Relaxed structures from a DFT study of randomly placed Si atoms on Ru sites in RuSi (Pm-3m); 6.1 per 100 lattice sites, or 12% of the Ru sites

They can include metastable forms, forms that only their symmetry keeps from distorting, and reference structures, such as a clean host or a free molecule. Many lattices were held, and may come from another functional. Learned potentials proposed many of the starting structures, and made any amorphous part.

A periodic cell (93 Ru and 119 Si atoms), relaxed in PBEsol with the lattice free:
212
Lattice="-0.0435 -11.7344 5.8935 2.9058 -5.8327 -11.7398 14.7711 2.993 2.9569" pbc="T T T"
Ru 3.088 -5.779 -11.568
Si 4.65 -7.077 -10.089
Ru 2.898 -11.684 -8.768
Ru 2.929 -8.784 -8.806
Ru 11.715 -5.822 -8.811
Ru 5.885 -8.66 -8.689
Ru 2.87 -5.874 -8.665
Ru 8.79 -5.835 -8.745
Si 14.441 -3.292 -8.521
Ru 5.81 -5.71 -8.219
Si 13.236 -7.271 -7.373
Si 7.531 -4.244 -7.38
Si 4.417 -13.093 -7.299
Si 4.413 -10.201 -7.263
Si 7.432 -10.231 -7.265
Si 7.449 -7.352 -7.329
Si 10.283 -7.275 -7.32
Si 10.293 -4.359 -7.344
Si 4.263 -7.276 -7.221
Si 13.068 -4.538 -7.175
Si 16.364 -4.296 -7.226
Si 4.966 -3.872 -6.799
Ru 14.726 -2.878 -5.951
Ru 8.873 -2.834 -6.006
Ru 3.043 -14.577 -5.872
Ru 11.78 -11.645 -5.899
Ru 2.881 -8.772 -5.877
Ru 11.771 -8.721 -5.905
Ru 14.704 -8.691 -5.868
Ru 14.712 -5.803 -5.861
Ru 2.91 -2.928 -5.896
Ru 11.799 -2.895 -5.885
Ru 2.894 -11.657 -5.844
Ru 8.816 -8.741 -5.842
Ru 5.851 -8.616 -5.807
Ru 11.713 -5.851 -5.833
Ru 8.749 -5.822 -5.801
Ru 5.857 -11.553 -5.734
Ru 8.844 -11.631 -5.746
Ru 2.748 -5.886 -5.749
Si 6.116 -5.863 -5.674
Si 5.547 -14.923 -5.592
Si 6.455 -2.569 -5.336
Si 13.234 -13.127 -4.476
Si 10.403 -10.158 -4.501
Si 13.297 -1.434 -4.462
Si 10.381 -13.204 -4.44
Si 4.332 -13.062 -4.352
Si 7.33 -13.143 -4.376
Si 4.362 -10.198 -4.365
Si 7.282 -10.178 -4.394
Si 13.287 -10.207 -4.429
Si 4.301 -7.289 -4.367
Si 10.284 -7.314 -4.373
Si 13.261 -7.268 -4.413
Si 16.215 -7.233 -4.403
Si 1.39 -4.358 -4.45
Si 4.306 -4.432 -4.35
Si 10.309 -4.349 -4.432
Si 13.24 -4.331 -4.392
Si 16.156 -4.339 -4.371
Si 16.238 -1.381 -4.395
Si 7.377 -16.143 -4.33
Si 16.195 -10.074 -4.339
Si 7.418 -7.404 -4.279
Si 4.334 -16.285 -4.037
Si 7.787 -4.111 -3.968
Ru 5.832 -14.635 -3.068
Ru 8.881 -14.661 -2.965
Ru 2.889 -14.62 -2.956
Ru 11.788 -11.681 -2.991
Si 8.984 -11.561 -2.998
Ru 14.774 -11.619 -2.976
Ru 2.899 -8.774 -2.969
Ru 11.805 -8.748 -2.973
Ru 5.841 -5.902 -2.968
Ru 11.685 -2.878 -2.964
Ru 14.637 -2.845 -2.981
Ru 11.858 -14.634 -2.946
Ru 2.884 -11.677 -2.925
Ru 5.798 -11.697 -2.87
Ru 8.852 -8.926 -2.937
Ru 5.864 -8.781 -2.924
Ru 14.729 -8.695 -2.913
Ru 8.813 -6.022 -2.887
Ru 11.766 -5.826 -2.948
Ru 14.705 -5.789 -2.948
Ru 5.74 -2.977 -2.919
Ru 2.853 -2.907 -2.925
Ru 2.89 -5.855 -2.805
Si 9.073 -2.63 -2.703
Si 1.209 -4.216 -1.697
Si 7.415 -13.091 -1.615
Si 1.323 -7.409 -1.567
Si 10.354 -13.241 -1.538
Si 4.372 -13.143 -1.453
Si 13.267 -13.092 -1.505
Si 1.432 -10.251 -1.53
Si 7.289 -10.235 -1.457
Si 13.314 -10.215 -1.541
Si 16.242 -10.209 -1.463
Si 10.429 -10.149 -1.458
Si 4.408 -7.391 -1.457
Si 10.339 -7.306 -1.477
Si 13.251 -7.27 -1.486
Si 16.186 -7.263 -1.452
Si 10.327 -4.433 -1.455
Si 13.215 -4.335 -1.509
Si 16.162 -4.33 -1.458
Si 4.379 -1.46 -1.473
Si 13.247 -1.399 -1.528
Si 1.55 -1.331 -1.483
Si 16.255 -13.099 -1.449
Si 4.404 -10.183 -1.404
Si 7.346 -7.325 -1.441
Si 7.287 -4.452 -1.417
Si 4.422 -4.381 -1.447
Si 7.17 -1.518 -1.359
Si 10.469 -1.257 -1.396
Si 2.434 -5.611 -0.301
Ru 8.915 -11.669 -0.221
Ru 14.653 0.052 -0.153
Ru 11.776 -11.719 -0.106
Ru 11.825 -8.744 -0.056
Ru 8.816 -2.939 -0.095
Ru 14.691 -2.883 -0.061
Ru 3.028 0.089 -0.112
Ru 5.974 -11.84 0.04
Ru 14.735 -11.683 -0.046
Ru 3.029 -11.622 -0.026
Ru 5.981 -8.797 -0.022
Ru 8.919 -8.77 -0.039
Ru 5.876 -5.881 0.026
Ru 8.86 -5.855 -0.001
Ru 11.792 -5.807 -0.031
Ru 14.711 -5.806 -0.048
Ru 2.949 -2.917 0.048
Ru 11.766 -2.878 -0.024
Ru 8.842 -0.014 -0.014
Ru 11.786 0.067 -0.033
Ru 14.727 -8.749 0.057
Ru 5.864 -2.966 0.051
Ru 5.885 -0.021 0.064
Si 2.432 -8.917 0.4
Si 0.442 -3.152 0.424
Si 3.784 -6.878 1.093
Si 0.925 -10.81 1.185
Si 13.115 -10.373 1.251
Si 7.421 -10.179 1.328
Si 10.303 1.474 1.31
Si 10.358 -13.052 1.393
Si 16.305 -10.253 1.42
Si 7.483 -7.267 1.442
Si 13.235 -7.177 1.408
Si 10.29 -1.415 1.447
Si 1.416 -13.276 1.492
Si 4.329 -13.159 1.507
Si 4.462 -10.315 1.467
Si 10.287 -10.266 1.466
Si 10.347 -7.299 1.451
Si 7.378 -4.402 1.464
Si 10.294 -4.351 1.451
Si 13.254 -4.293 1.469
Si 7.361 -1.456 1.455
Si 4.431 -1.41 1.463
Si 13.211 -1.409 1.455
Si 4.444 -4.361 1.58
Si 7.886 -12.643 1.798
Si 1.683 -4.612 1.781
Si 13.815 1.121 1.938
Si 0.775 -8.045 2.138
Si 5.397 -8.169 2.396
Si 14.464 -9.052 2.619
Ru 14.695 -11.589 2.844
Ru 11.91 -8.765 2.822
Ru 3.047 -8.681 2.798
Ru 2.838 -11.693 2.851
Ru 11.796 -11.68 2.872
Ru 8.945 -8.774 2.901
Ru 6.003 -5.818 2.949
Ru 8.897 -5.833 2.923
Ru 11.785 -5.796 2.886
Ru 14.692 -5.729 2.885
Ru 8.839 -2.898 2.894
Ru 11.75 -2.869 2.918
Ru 14.683 -2.767 2.883
Ru 11.741 0.09 2.908
Ru 5.782 -11.779 3.017
Ru 5.923 -2.903 2.959
Ru 3.114 -5.772 3.189
Si 8.305 -11.147 3.567
Si 6.677 -9.528 3.809
Si 1.475 -10.263 4.295
Si 13.19 -7.284 4.338
Si 4.361 -10.207 4.362
Si 10.413 -10.163 4.386
Si 10.328 -7.263 4.357
Si 7.395 -4.388 4.376
Si 10.339 -4.355 4.381
Si 13.243 -4.27 4.361
Si 13.234 -1.441 4.417
Si 13.166 -10.169 4.52
Si 7.354 -7.222 4.451
Si 4.04 -7.656 4.826
Ru 11.69 -8.659 5.734
Ru 8.87 -8.748 5.849
Ru 11.814 -5.754 5.812
Ru 5.954 -8.741 5.947
Ru 14.56 -8.719 6.13
Si 14.146 -6.325 6.461
Si 7.383 -10.255 7.254
Si 12.841 -7.943 7.815

A periodic cell (93 Ru and 119 Si atoms), relaxed in PBEsol with the lattice free:
212
Lattice="-3.007 5.8382 -11.7795 2.9252 -11.7807 -5.9216 -14.6436 -2.9042 -0.0904" pbc="T T T"
Ru -0.136 -5.922 -17.608
Si -13.148 -7.319 -16.394
Si -10.23 -7.289 -16.375
Si -7.634 -4.798 -16.369
Si -1.728 -4.307 -16.371
Si -7.442 -7.423 -16.313
Si -4.475 -7.453 -16.214
Si -4.407 -4.573 -16.222
Si -12.031 -3.255 -15.219
Ru -11.767 -8.769 -14.999
Si -0.318 -5.683 -15.044
Si -6.064 -3.143 -14.982
Ru -14.703 -5.977 -14.893
Ru -11.736 -5.794 -14.873
Ru -14.582 -3.097 -14.869
Ru -2.902 -5.897 -14.76
Ru -8.552 -3.147 -14.828
Ru -5.855 -5.889 -14.701
Ru -2.927 -2.959 -14.699
Ru -8.803 -6.05 -14.646
Si -8.58 -8.644 -14.458
Si -13.601 -9.963 -13.776
Si -10.604 -1.973 -13.836
Si -13.281 -7.328 -13.503
Si -13.165 -1.559 -13.49
Si -10.432 -7.397 -13.304
Si -4.393 -7.361 -13.318
Si -1.485 -7.391 -13.289
Si -13.231 -4.48 -13.291
Si -10.232 -4.473 -13.302
Si -4.435 -4.393 -13.279
Si -4.506 -1.592 -13.277
Si -16.124 -1.538 -13.285
Si -7.323 -1.485 -13.255
Si -1.484 -1.507 -13.259
Si -7.2 -7.227 -13.158
Si -7.341 -4.476 -13.188
Si -1.533 -4.427 -13.171
Si -4.377 1.432 -13.221
Si -7.28 1.451 -13.191
Si -10.756 -10.012 -13.118
Si -10.705 1.201 -12.737
Ru -8.75 -8.87 -11.954
Ru -14.643 -0.05 -11.976
Ru -14.736 2.977 -11.953
Ru -11.806 3.22 -12.038
Ru -5.861 -8.821 -11.86
Ru -2.946 -8.817 -11.879
Ru -14.692 -5.884 -11.868
Ru -11.769 -5.937 -11.883
Ru -14.66 -2.986 -11.871
Ru -0.007 -8.879 -11.824
Ru -8.818 -5.918 -11.779
Ru -5.843 -5.87 -11.784
Ru -2.942 -5.901 -11.804
Ru -8.772 -2.989 -11.84
Ru -2.953 -2.964 -11.762
Ru -11.736 -2.91 -11.805
Ru -8.67 -0.014 -11.782
Ru -2.917 -0.04 -11.766
Ru -5.889 2.9 -11.781
Ru -2.958 2.9 -11.771
Si -12.12 -8.602 -11.72
Ru 0.042 -5.902 -11.684
Ru -5.855 -2.967 -11.69
Ru -5.8 -0.033 -11.744
Ru -8.83 2.88 -11.747
Si -12.073 -0.297 -11.603
Si -10.418 -10.174 -10.619
Si -7.332 -10.252 -10.461
Si -4.499 -10.207 -10.477
Si -16.006 1.396 -10.466
Si -13.242 -10.441 -10.396
Si -7.351 -7.382 -10.37
Si -4.419 -7.384 -10.368
Si -1.47 -7.408 -10.397
Si -10.248 -7.338 -10.372
Si -13.206 -4.408 -10.396
Si -10.31 -4.405 -10.402
Si -16.133 -1.459 -10.399
Si -10.176 -1.524 -10.42
Si -13.366 -7.215 -10.253
Si -1.517 -4.455 -10.318
Si -7.38 -4.411 -10.349
Si -4.408 -4.421 -10.316
Si -7.328 -1.508 -10.326
Si -4.416 -1.497 -10.28
Si -1.507 -1.507 -10.316
Si -10.188 1.43 -10.26
Si -7.353 1.435 -10.321
Si -4.421 1.407 -10.299
Si -4.486 4.28 -10.339
Si -13.401 -1.606 -10.229
Si -12.778 1.898 -10.066
Si -5.752 -11.782 -9.074
Si -8.926 -11.662 -9.127
Ru -11.694 -0.141 -9.076
Ru -11.655 -11.789 -8.953
Ru -8.849 -8.883 -8.967
Ru -2.985 -8.933 -8.988
Ru -11.766 -8.838 -9.047
Ru -5.95 -8.775 -8.964
Ru -11.775 -5.904 -8.973
Ru -0.028 -8.875 -8.867
Ru -2.931 -5.989 -8.903
Ru -8.845 -5.933 -8.905
Ru -5.891 -5.876 -8.919
Ru -14.74 -2.986 -8.891
Ru -11.781 -3.007 -8.899
Ru -8.836 -2.985 -8.931
Ru -8.792 -0.058 -8.857
Ru -14.677 -0.021 -8.932
Ru -5.916 2.917 -8.857
Ru -0.039 -5.928 -8.812
Ru -2.965 -3.021 -8.828
Ru -0.095 -2.964 -8.806
Ru -2.966 -0.083 -8.832
Ru -5.897 -0.015 -8.822
Ru -2.97 2.808 -8.844
Ru -8.877 2.919 -8.819
Ru -5.893 -2.956 -8.74
Si -10.283 -13.279 -7.471
Si -10.338 -10.232 -7.481
Si -13.241 -7.362 -7.474
Si -1.497 -7.377 -7.465
Si -4.255 -4.639 -7.517
Si -7.459 -4.486 -7.482
Si -13.249 -4.425 -7.477
Si -10.327 -4.442 -7.461
Si -10.345 -1.483 -7.471
Si -13.188 -1.427 -7.472
Si -1.532 -10.37 -7.404
Si 1.409 -10.352 -7.435
Si -7.436 -10.064 -7.404
Si -10.295 -7.369 -7.432
Si -4.468 -7.382 -7.435
Si 1.428 -7.379 -7.414
Si -7.391 -7.331 -7.436
Si -7.374 -1.472 -7.402
Si -4.413 -1.412 -7.403
Si -10.276 1.298 -7.371
Si -4.427 1.444 -7.378
Si -7.356 1.451 -7.396
Si -1.469 1.487 -7.373
Si -1.518 -4.497 -7.335
Si -1.574 -1.536 -7.317
Si -4.02 -9.902 -7.011
Ru -5.8 -11.577 -6.599
Si -5.593 -3.261 -6.178
Ru -11.794 -11.79 -6.078
Ru -11.803 -8.85 -6.075
Ru -11.82 -5.916 -6.102
Ru -8.911 -2.931 -6.067
Ru -8.779 -11.727 -6.041
Ru -5.996 -8.763 -6.027
Ru -8.863 -5.879 -6.003
Ru -5.881 -5.808 -6.042
Ru -14.746 -3.01 -5.993
Ru -11.821 -2.979 -6.009
Ru -0.02 -11.796 -5.926
Ru -8.902 -8.824 -5.945
Ru -0.145 -8.822 -5.947
Ru -2.962 -6.015 -5.885
Ru -0.045 -5.92 -5.888
Ru -3.043 -3.022 -5.876
Ru -0.094 -3.008 -5.896
Ru -14.632 -0.128 -5.929
Ru -11.741 -0.06 -5.904
Ru -8.85 -0.001 -5.926
Ru -2.996 -0.043 -5.886
Ru -2.927 -11.873 -5.834
Ru -5.927 0.053 -5.847
Si -2.763 -8.516 -5.587
Si -6.987 -1.918 -4.819
Si -10.429 -10.422 -4.735
Si -7.129 -10.456 -4.615
Si -7.403 -7.33 -4.592
Si -13.268 -4.409 -4.624
Si -7.289 -4.366 -4.582
Si -13.27 -1.57 -4.574
Si -10.332 -1.565 -4.631
Si -13.179 -7.351 -4.539
Si -10.211 -4.341 -4.51
Si -4.338 1.52 -4.521
Si 1.457 -7.346 -4.448
Si -1.448 -4.412 -4.41
Si -4.411 -1.547 -4.372
Si -1.501 -1.512 -4.42
Si -1.503 1.416 -4.438
Si -4.359 -4.483 -4.277
Si -1.323 -7.223 -4.229
Si -10.546 -6.92 -4.247
Si -4.846 -6.866 -4.005
Ru -8.781 -2.681 -3.17
Si -6.006 0.163 -3.229
Ru -8.619 -5.697 -3.094
Ru -11.764 -3.037 -3.084
Ru -14.68 -2.933 -3.016
Ru 0.131 -5.855 -2.92
Ru -2.763 -5.808 -2.885
Ru -5.786 -3.07 -2.853
Ru -2.855 -2.932 -2.927
Ru 0.111 -2.934 -2.939
Ru -2.983 -0.022 -2.943
Si -11.877 -5.577 -2.778
Si -6.221 -5.587 -2.498
Si -10.378 -1.395 -1.709
Si -7.11 -1.447 -1.615
Si -10.107 -4.261 -1.528
Si -4.416 -1.499 -1.472
Si -1.464 -1.486 -1.476
Si -13.308 -4.241 -1.407

A periodic cell (93 Ru and 119 Si atoms), relaxed in PBEsol with the lattice free, with forces of up to 0.10 eV/Å left:
212
Lattice="0.0168 -5.8601 11.7848 -8.8121 8.8012 5.8848 -11.7558 -8.7931 -2.9637" pbc="T T T"
Si -13.391 -7.096 -1.739
Si -10.419 -7.374 -1.372
Ru -5.957 -3.003 -0.425
Ru -8.889 -2.94 -0.109
Ru -11.85 -8.798 0.032
Ru -8.865 -5.893 -0.04
Ru -14.67 -5.904 0.098
Ru -11.798 -5.89 0.06
Si -4.447 -4.419 1.308
Si -7.389 -4.403 1.383
Si -7.401 -1.574 1.351
Si -1.354 -1.481 1.418
Si -10.316 -7.367 1.459
Si -16.152 -4.377 1.477
Si -13.249 -4.393 1.481
Si -10.313 -4.405 1.468
Si -13.237 -1.467 1.459
Si -10.301 -1.485 1.461
Si -13.191 -7.276 1.598
Si -4.547 1.327 1.594
Si -3.595 -2.014 1.883
Si -5.402 -0.775 2.396
Ru -8.853 -8.818 2.826
Ru -5.924 -5.887 2.787
Ru -11.782 -8.809 2.948
Ru -8.85 -5.882 2.875
Ru -11.775 -2.956 2.926
Ru -8.847 -2.967 2.89
Ru -14.69 -2.948 2.929
Ru -17.626 -2.817 2.932
Ru -11.766 -0.057 2.906
Ru -14.757 -0.035 2.896
Ru -8.787 -0.049 2.941
Si -2.766 0.142 2.948
Ru -14.699 -5.852 2.982
Ru -11.755 -5.864 2.967
Ru -8.725 2.868 2.957
Ru -5.843 2.947 2.969
Si -5.924 -3.142 3.14
Si -17.313 -0.288 3.263
Si -3.539 -3.552 3.686
Si -7.398 -7.354 4.21
Si -15.989 1.685 4.17
Si -13.237 -10.254 4.421
Si -10.301 -10.264 4.374
Si -13.229 -7.314 4.439
Si -10.304 -7.306 4.385
Si -16.163 -4.411 4.416
Si -13.215 -4.41 4.407
Si -10.29 -4.39 4.414
Si -7.501 -4.442 4.441
Si -19.205 -1.48 4.427
Si -13.201 -1.477 4.386
Si -10.279 -1.476 4.393
Si -7.35 -1.377 4.442
Si -13.232 1.439 4.366
Si -10.234 1.421 4.417
Si -7.261 1.401 4.367
Si -13.146 4.25 4.368
Si -10.229 4.351 4.387
Si -7.316 4.409 4.415
Si -1.452 -1.545 4.478
Si -4.484 1.537 4.505
Si -15.993 -1.652 4.571
Si -4.499 -1.29 4.601
Si -5.062 -4.967 4.958
Ru -8.864 -8.765 5.735
Ru -11.783 5.778 5.726
Ru -11.798 -11.705 5.825
Ru -8.842 -5.827 5.849
Ru -17.649 -0.023 5.769
Ru -14.678 -0.023 5.809
Ru -11.744 -0.017 5.824
Ru -14.686 2.877 5.814
Ru -14.701 -8.794 5.902
Ru -11.777 -8.774 5.877
Ru -14.695 -5.875 5.897
Ru -11.766 -5.854 5.895
Ru -14.639 -2.992 5.882
Ru -17.617 -2.939 5.856
Ru -11.749 -2.936 5.878
Ru -8.842 -2.884 5.873
Ru -8.815 0.031 5.885
Ru -2.95 0.045 5.927
Ru -11.742 2.892 5.862
Ru -8.796 2.955 5.873
Ru -5.874 3.032 5.913
Ru -8.825 5.864 5.874
Ru -2.94 -2.86 5.967
Ru -5.935 -2.785 5.958
Ru -5.9 0.129 5.991
Si -6.431 -6.378 6.323
Si -10.324 -10.295 7.188
Si -16.159 -7.318 7.349
Si -10.333 -7.293 7.336
Si -16.17 -4.414 7.332
Si -10.308 -4.347 7.332
Si -1.533 -4.348 7.325
Si -16.17 -1.463 7.304
Si -13.223 -1.455 7.281
Si -19.126 -1.447 7.292
Si -10.283 -1.432 7.327
Si -16.197 1.441 7.253
Si -13.214 1.474 7.311
Si -10.278 1.507 7.32
Si -10.291 4.414 7.329
Si -13.153 -10.238 7.355
Si -13.225 -7.33 7.369
Si -13.202 -4.403 7.365
Si -7.419 -4.256 7.376
Si -4.418 -4.349 7.375
Si -7.368 -1.403 7.383
Si -4.425 -1.433 7.398
Si -7.371 1.538 7.363
Si -4.398 1.496 7.412
Si -7.344 4.432 7.351
Si -4.501 -7.365 7.464
Si -7.853 -7.658 7.758
Ru -8.681 -11.397 8.731
Ru -3.01 -5.902 8.735
Ru -5.999 -5.757 8.736
Ru -17.634 -2.935 8.748
Ru -14.722 -0.01 8.654
Ru -11.759 0.038 8.73
Ru -11.746 2.989 8.745
Ru -11.641 -11.665 8.832
Ru -14.659 -8.857 8.831
Si -5.847 -8.848 8.825
Ru -11.678 -8.749 8.836
Ru -17.612 -5.874 8.786
Ru -14.701 -5.889 8.816
Ru -11.786 -5.813 8.837
Ru -8.876 -5.699 8.803
Ru -14.706 -2.945 8.756
Ru -8.837 -2.826 8.838
Ru -8.818 0.068 8.809
Ru -8.808 2.969 8.803
Ru -5.878 2.951 8.835
Ru -8.806 5.862 8.829
Ru -11.765 -2.892 8.854
Ru -5.905 -2.871 8.866
Ru -2.974 -2.927 8.93
Ru -5.905 0.056 8.873
Si -9.132 -9.014 9.112
Si -13.307 -1.379 10.068
Si -4.503 -4.531 10.179
Si -19.054 -4.355 10.193
Si -13.279 -4.395 10.24
Si -10.244 -4.373 10.243
Si -16.214 -1.472 10.207
Si -10.275 -1.315 10.232
Si -4.505 -1.348 10.215
Si -13.168 1.445 10.215
Si -10.312 1.527 10.174
Si -13.231 -10.307 10.263
Si -16.148 -7.304 10.289
Si -13.225 -7.321 10.28
Si -4.369 -7.297 10.291
Si -10.369 -7.19 10.339
Si -7.444 -7.206 10.292
Si -16.171 -4.385 10.268
Si -7.35 -4.36 10.314
Si -7.353 -1.455 10.323
Si -7.357 1.48 10.313
Si -10.19 4.37 10.317
Si -7.343 4.381 10.305
Si -7.344 -10.427 10.398
Si -1.577 -4.333 10.379
Si -10.457 -10.387 10.469
Ru -14.767 0.043 11.476
Ru -14.662 -5.852 11.744
Ru -5.937 -5.864 11.683
Ru -17.609 -5.811 11.701
Ru -2.992 -5.846 11.667
Si -11.666 -2.962 11.709
Ru -17.638 -2.867 11.664
Ru -14.729 -2.92 11.653
Si -3.235 -2.869 11.653
Ru -8.785 2.913 11.733
Ru -11.728 2.981 11.683
Ru -14.66 -8.788 11.767
Ru -11.769 -8.764 11.777
Ru -8.852 -5.858 11.785
Ru -11.758 -5.761 11.78
Ru -0.079 -5.835 11.788
Ru -8.798 -2.958 11.786
Ru -5.792 -2.943 11.79
Ru -8.789 -0.04 11.754
Ru -5.848 -0.007 11.808
Ru -8.809 5.859 11.761
Si -20.029 -5.22 12.311
Si -12.633 -0.817 12.367
Si -10.925 0.854 12.484
Si -16.136 -1.391 13.031
Si -16.107 -7.338 13.13
Si -7.308 -4.41 13.248
Si -16.032 -4.248 13.229
Si -7.302 -1.482 13.246
Si -7.257 1.459 13.232
Si -13.255 -4.489 13.306
Si -10.205 -4.46 13.321
Si -10.118 -1.568 13.356
Si -4.413 -1.422 13.351
Si -18.473 -4.612 13.861
Si -13.735 -2.191 13.854
Si -9.551 2.154 13.97
Ru -11.636 -0.119 14.667
Ru -8.731 -0.06 14.722
Ru -5.832 0.025 14.74
Ru -11.599 -3.056 14.766
Si -10.344 1.435 16.219
Si -7.351 1.409 16.194
